Relaxed structures from a DFT study of a free-standing (001) film of 6 cation layers cut from polar orthorhombic (Pca21) ZrO2; polar axis c, with 2 × (OH⁻ added on the positive face and H⁺ added on the negative face) per 27 Å² cell, faces named by its polarization as cut

They can include metastable forms, forms that only their symmetry keeps from distorting, and reference structures, such as a clean host or a free molecule. Many lattices were held, and may come from another functional. Learned potentials proposed many of the starting structures, and made any amorphous part.

A film (4 H, 26 O and 12 Zr atoms), relaxed in r2SCAN+rVV10:
42
Lattice="5.0622 0 0 0 5.2732 0 0 0 30.8" pbc="T T F"
H 2.78 1.985 7.018
H 4.536 4.635 7.427
O 3.329 1.345 7.478
O 3.882 3.943 7.634
O 0.674 0.762 8.397
Zr 2.417 5.126 8.736
Zr 4.661 2.354 8.963
O 1.328 3.432 9.169
O 3.093 1.273 10.082
O 3.576 4.015 10.272
O 0.294 1.847 10.986
Zr 2.048 2.869 11.237
Zr 4.25 0.23 11.659
O 0.956 4.495 11.858
O 2.692 1.396 12.66
O 3.208 3.926 12.868
O 4.962 0.82 13.627
Zr 1.663 5.075 13.858
Zr 3.851 2.439 14.265
O 0.554 3.455 14.485
O 2.299 1.284 15.268
O 2.816 4.024 15.472
O 4.564 1.855 16.243
Zr 1.265 2.875 16.471
Zr 3.454 0.239 16.875
O 0.157 4.493 17.099
O 1.906 1.388 17.875
O 2.421 3.918 18.088
O 4.168 0.822 18.852
Zr 0.866 5.078 19.076
Zr 3.064 2.426 19.502
O 4.814 3.473 19.732
O 1.525 1.272 20.482
O 2.018 4.008 20.694
O 3.837 1.825 21.49
Zr 0.434 2.963 21.745
Zr 2.689 0.194 22.023
O 4.351 4.479 22.348
O 1.425 1.576 23.136
O 1.651 4.134 23.345
H 1.816 2.234 23.731
H 0.966 4.655 23.782

A film (4 H, 26 O and 12 Zr atoms), relaxed in r2SCAN+rVV10:
42
Lattice="5.0622 0 0 0 5.2732 0 0 0 30.8" pbc="T T F"
H 2.772 1.993 7.025
O 3.323 1.353 7.483
H 0.055 0.173 7.724
O 3.842 3.943 7.751
O 0.66 0.763 8.216
Zr 2.516 5.044 8.704
Zr 4.56 2.478 8.947
O 1.286 3.45 9.198
O 3.08 1.256 10.069
O 3.562 3.981 10.314
O 0.298 1.782 10.941
Zr 1.996 2.844 11.249
Zr 4.223 0.24 11.678
O 0.894 4.438 11.91
O 2.657 1.383 12.668
O 3.165 3.92 12.902
O 4.949 0.857 13.614
Zr 1.625 5.058 13.882
Zr 3.806 2.432 14.292
O 0.486 3.486 14.548
O 2.256 1.283 15.286
O 2.766 4.019 15.514
O 4.536 1.814 16.251
Zr 1.216 2.869 16.507
Zr 3.396 0.243 16.917
O 0.073 4.443 17.185
O 1.855 1.38 17.897
O 2.364 3.917 18.131
O 4.127 0.86 18.89
Zr 0.797 5.057 19.121
Zr 3.024 2.454 19.55
O 4.722 3.515 19.858
O 1.458 1.313 20.485
O 1.939 4.038 20.73
O 3.734 1.843 21.601
Zr 0.46 2.812 21.852
Zr 2.504 0.247 22.095
O 4.36 4.529 22.584
O 1.178 1.348 23.048
H 4.966 5.12 23.074
O 1.697 3.938 23.316
H 2.248 3.3 23.775

A film (4 H, 26 O and 12 Zr atoms), relaxed in r2SCAN+rVV10:
42
Lattice="5.0622 0 0 0 5.2732 0 0 0 30.7" pbc="T T F"
H 2.835 2.014 6.983
O 3.385 1.374 7.441
H 0.117 0.193 7.683
O 3.904 3.963 7.709
O 0.722 0.784 8.175
Zr 2.579 5.066 8.662
Zr 4.622 2.499 8.906
O 1.348 3.47 9.156
O 3.141 1.277 10.028
O 3.624 4.004 10.271
O 0.357 1.805 10.903
Zr 2.056 2.866 11.207
Zr 4.282 0.259 11.637
O 0.956 4.463 11.866
O 2.716 1.403 12.627
O 3.226 3.939 12.857
O 5.003 0.87 13.58
Zr 1.685 5.081 13.839
Zr 3.865 2.455 14.25
O 0.553 3.497 14.497
O 2.316 1.302 15.245
O 2.829 4.04 15.463
O 4.586 1.85 16.223
Zr 1.276 2.89 16.462
Zr 3.463 0.253 16.87
O 0.153 4.489 17.117
O 1.918 1.399 17.857
O 2.432 3.931 18.075
O 4.175 0.844 18.863
Zr 0.873 5.095 19.074
Zr 3.074 2.457 19.497
O 4.82 3.49 19.761
O 1.548 1.309 20.459
O 2.027 4.048 20.655
O 3.798 1.881 21.563
Zr 0.459 2.968 21.775
Zr 2.705 0.191 22.001
O 4.441 4.551 22.356
O 1.239 1.373 23.099
H 0.585 0.681 23.31
O 1.791 3.972 23.26
H 2.344 3.333 23.717

A film (4 H, 26 O and 12 Zr atoms), relaxed in r2SCAN+rVV10:
42
Lattice="5.0622 0 0 0 5.2732 0 0 0 30.7" pbc="T T F"
H 2.751 2.01 6.995
H 4.505 4.659 7.403
O 3.3 1.369 7.456
O 3.851 3.967 7.612
O 0.647 0.788 8.369
Zr 2.387 5.15 8.713
Zr 4.632 2.378 8.941
O 1.297 3.458 9.149
O 3.065 1.295 10.06
O 3.547 4.036 10.251
O 0.268 1.864 10.961
Zr 2.019 2.888 11.216
Zr 4.222 0.25 11.638
O 0.925 4.511 11.841
O 2.663 1.415 12.638
O 3.179 3.945 12.85
O 4.935 0.844 13.605
Zr 1.634 5.094 13.839
Zr 3.821 2.458 14.248
O 0.521 3.48 14.473
O 2.27 1.304 15.248
O 2.786 4.045 15.454
O 4.535 1.869 16.228
Zr 1.235 2.891 16.453
Zr 3.421 0.255 16.862
O 0.121 4.505 17.096
O 1.877 1.404 17.851
O 2.393 3.934 18.063
O 4.13 0.837 18.86
Zr 0.833 5.099 19.063
Zr 3.036 2.46 19.485
O 4.788 3.484 19.741
O 1.509 1.312 20.45
O 1.991 4.052 20.641
O 3.759 1.888 21.552
Zr 0.424 2.968 21.761
Zr 2.669 0.195 21.988
O 4.408 4.557 22.334
O 1.204 1.378 23.088
O 1.756 3.976 23.245
H 0.55 0.685 23.297
H 2.306 3.335 23.705
